Relaxed structures: P-4m2 AlInAs2(001) [zincblende (100)] on I-4 InPS4(100)

6 cells of AlInAs2(001) on 2 of InPS4(100), with [1-10] along [010]; the film is strained by +3.1% and −3.7% in the plane and +0.4% along its normal. The learned potential PET-MAD placed the film on the substrate, for up to three pairs of terminations. DFT then relaxed up to 6 Å on each side of the interface, with the rest of the substrate held and the rest of the film rigid, and the same atoms of each slab alone.

The interface (24 Al, 48 As, 38 In, 14 P and 56 S atoms), relaxed in r2SCAN+rVV10:
180
Lattice="5.6373 0 0 0 18.1162 0 0 0 57.6" pbc="T T F"
S 3.793 7.943 7.165
S 3.793 17.001 7.165
S 1.341 5.667 7.319
S 1.341 14.725 7.319
P 2.586 6.724 8.322
P 2.586 15.782 8.322
In 5.181 8.206 9.167
In 5.181 17.264 9.167
S 4.073 5.721 9.478
S 4.073 14.779 9.478
S 1.815 7.907 9.876
S 1.815 16.965 9.876
S 1.068 3.353 9.979
S 1.068 12.412 9.979
S 4.233 1.204 10.239
S 4.233 10.263 10.239
P 5.627 2.244 11.32
In 2.818 4.534 11.322
P 5.627 11.303 11.32
In 2.818 13.592 11.322
S 1.331 1.145 12.395
S 1.331 10.203 12.395
S 4.546 3.345 12.675
S 4.546 12.403 12.675
S 3.909 7.874 12.797
S 3.909 16.932 12.797
S 1.47 5.713 13.054
S 1.47 14.771 13.054
In 0 0 14.145
P 2.819 6.794 14.145
In 0 9.058 14.145
P 2.819 15.852 14.145
S 4.167 5.713 15.236
S 4.167 14.771 15.236
S 1.728 7.874 15.494
S 1.728 16.932 15.494
S 1.091 3.345 15.615
S 1.091 12.403 15.615
S 4.289 1.184 15.873
S 4.289 10.242 15.873
P 0 2.264 16.964
In 2.819 4.529 16.964
P 0 11.323 16.964
In 2.819 13.587 16.964
S 1.349 1.184 18.055
S 1.349 10.242 18.055
S 4.546 3.345 18.312
S 4.546 12.403 18.312
S 3.909 7.874 18.434
S 3.909 16.932 18.434
S 1.47 5.713 18.692
S 1.47 14.771 18.692
In 0 0 19.782
P 2.819 6.794 19.782
In 0 9.058 19.782
P 2.819 15.852 19.782
S 4.167 5.713 20.873
S 4.167 14.771 20.873
S 1.736 7.905 21.12
S 1.724 16.928 21.141
S 1.074 3.284 21.292
S 1.124 12.589 21.277
S 4.32 10.325 21.45
S 4.314 1.119 21.593
P 0.045 11.403 22.541
In 2.827 4.46 22.581
P 0.026 2.203 22.696
In 2.876 13.691 22.714
S 1.453 10.279 23.517
S 3.7 7.942 23.843
S 1.359 1.192 23.855
S 4.535 3.335 24.003
S 4.614 12.383 23.971
S 4.294 16.752 24.199
S 1.433 5.728 24.302
In 0.32 8.335 24.516
S 1.715 14.69 24.652
P 2.832 6.839 25.397
P 3.22 15.739 25.587
In 5.62 0.202 25.789
S 4.11 5.796 26.49
S 1.644 8.054 26.556
S 4.568 14.591 26.626
S 2.142 16.952 26.896
In 4.026 0.329 28.14
In 3.603 13.238 28.56
In 3.804 6.521 29.043
As 5.098 11.239 29.41
As 2.459 1.976 29.469
As 5.563 4.815 29.669
As 2.103 8.288 29.702
As 1.788 14.641 29.811
As 5.465 16.795 29.754
Al 1.083 0.521 30.969
Al 3.884 3.488 30.955
Al 3.696 9.734 30.958
Al 0.724 12.682 31.009
Al 0.966 6.563 31.124
Al 3.691 15.688 31.117
As 5.243 1.986 32.371
As 2.438 5.009 32.392
As 5.122 8.166 32.371
As 2.263 11.214 32.355
As 5.072 14.17 32.453
As 2.361 17.195 32.463
In 3.752 0.562 34.002
In 0.933 3.582 34.002
In 3.752 6.601 34.002
In 0.933 9.621 34.002
In 3.752 12.64 34.002
In 0.933 15.659 34.002
As 2.341 2.07 35.609
As 5.16 5.09 35.609
As 2.341 8.109 35.609
As 5.16 11.128 35.609
As 2.341 14.148 35.609
As 5.16 17.167 35.609
Al 0.932 0.563 36.964
Al 3.75 3.582 36.964
Al 0.932 6.602 36.964
Al 3.75 9.621 36.964
Al 0.932 12.641 36.964
Al 3.75 15.66 36.964
As 5.159 2.072 38.319
As 2.341 5.091 38.319
As 5.159 8.11 38.319
As 2.341 11.13 38.319
As 5.159 14.149 38.319
As 2.341 17.169 38.319
In 3.752 0.562 39.927
In 0.933 3.582 39.927
In 3.752 6.601 39.927
In 0.933 9.621 39.927
In 3.752 12.64 39.927
In 0.933 15.659 39.927
As 2.341 2.07 41.534
As 5.16 5.09 41.534
As 2.341 8.109 41.534
As 5.16 11.128 41.534
As 2.341 14.148 41.534
As 5.16 17.167 41.534
Al 0.932 0.563 42.889
Al 3.75 3.582 42.889
Al 0.932 6.602 42.889
Al 3.75 9.621 42.889
Al 0.932 12.641 42.889
Al 3.75 15.66 42.889
As 5.159 2.072 44.243
As 2.341 5.091 44.243
As 5.159 8.11 44.243
As 2.341 11.13 44.243
As 5.159 14.149 44.243
As 2.341 17.169 44.243
In 3.752 0.562 45.852
In 0.933 3.582 45.852
In 3.752 6.601 45.852
In 0.933 9.621 45.852
In 3.752 12.64 45.852
In 0.933 15.659 45.852
As 2.326 2.079 47.453
As 5.181 5.086 47.456
As 2.326 8.118 47.453
As 5.181 11.125 47.456
As 2.326 14.157 47.453
As 5.181 17.164 47.456
Al 0.935 0.566 48.849
Al 3.752 3.583 48.82
Al 0.935 6.605 48.849
Al 3.752 9.621 48.82
Al 0.935 12.644 48.849
Al 3.752 15.66 48.82
As 4.861 1.802 50.266
As 2.642 5.361 50.265
As 4.861 7.841 50.266
As 2.642 11.399 50.265
As 4.861 13.879 50.266
As 2.642 17.438 50.265
In 0.923 3.59 50.474
In 0.923 9.629 50.474
In 0.923 15.668 50.474

The strained slab of P-4m2 AlInAs2(001) [zincblende (100)] alone (24 Al, 48 As and 24 In atoms), relaxed in r2SCAN+rVV10:
96
Lattice="5.6373 0 0 0 18.1162 0 0 0 34.56" pbc="T T F"
In 3.749 0.563 6.63
In 3.75 6.603 6.63
In 3.749 12.641 6.63
As 2.044 2.331 6.941
As 5.455 4.835 6.94
As 2.045 8.37 6.941
As 5.454 10.874 6.94
As 2.043 14.408 6.941
As 5.454 16.912 6.94
Al 0.931 0.564 8.4
Al 3.75 3.583 8.359
Al 0.931 6.603 8.4
Al 3.75 9.622 8.36
Al 0.93 12.641 8.4
Al 3.749 15.66 8.36
As 5.144 2.073 9.754
As 2.357 5.095 9.754
As 5.144 8.111 9.755
As 2.357 11.134 9.754
As 5.144 14.15 9.754
As 2.357 17.173 9.754
In 3.75 0.565 11.356
In 0.931 3.585 11.356
In 3.75 6.604 11.356
In 0.931 9.623 11.356
In 3.75 12.643 11.356
In 0.931 15.662 11.356
As 2.34 2.073 12.963
As 5.158 5.093 12.963
As 2.34 8.112 12.963
As 5.158 11.131 12.963
As 2.34 14.151 12.963
As 5.158 17.17 12.963
Al 0.93 0.566 14.318
Al 3.749 3.585 14.318
Al 0.93 6.605 14.318
Al 3.749 9.624 14.318
Al 0.93 12.643 14.318
Al 3.749 15.663 14.318
As 5.158 2.075 15.673
As 2.339 5.094 15.673
As 5.158 8.113 15.673
As 2.339 11.133 15.673
As 5.158 14.152 15.673
As 2.339 17.172 15.673
In 3.75 0.565 17.281
In 0.931 3.585 17.281
In 3.75 6.604 17.281
In 0.931 9.623 17.281
In 3.75 12.643 17.281
In 0.931 15.662 17.281
As 2.34 2.073 18.888
As 5.158 5.093 18.888
As 2.34 8.112 18.888
As 5.158 11.131 18.888
As 2.34 14.151 18.888
As 5.158 17.17 18.888
Al 0.93 0.566 20.243
Al 3.749 3.585 20.243
Al 0.93 6.605 20.243
Al 3.749 9.624 20.243
Al 0.93 12.643 20.243
Al 3.749 15.663 20.243
As 5.158 2.075 21.597
As 2.339 5.094 21.597
As 5.158 8.113 21.597
As 2.339 11.133 21.597
As 5.158 14.152 21.597
As 2.339 17.172 21.597
In 3.75 0.565 23.206
In 0.931 3.585 23.206
In 3.75 6.604 23.206
In 0.931 9.623 23.206
In 3.75 12.643 23.206
In 0.931 15.662 23.206
As 2.324 2.082 24.807
As 5.179 5.089 24.809
As 2.324 8.121 24.807
As 5.179 11.128 24.809
As 2.324 14.16 24.807
As 5.179 17.167 24.809
Al 0.933 0.569 26.203
Al 3.75 3.586 26.174
Al 0.933 6.608 26.203
Al 3.75 9.624 26.174
Al 0.933 12.647 26.203
Al 3.75 15.663 26.174
As 4.859 1.805 27.62
As 2.64 5.364 27.619
As 4.859 7.844 27.62
As 2.64 11.402 27.619
As 4.859 13.882 27.62
As 2.64 17.441 27.619
In 0.922 3.593 27.828
In 0.922 9.632 27.828
In 0.922 15.671 27.828
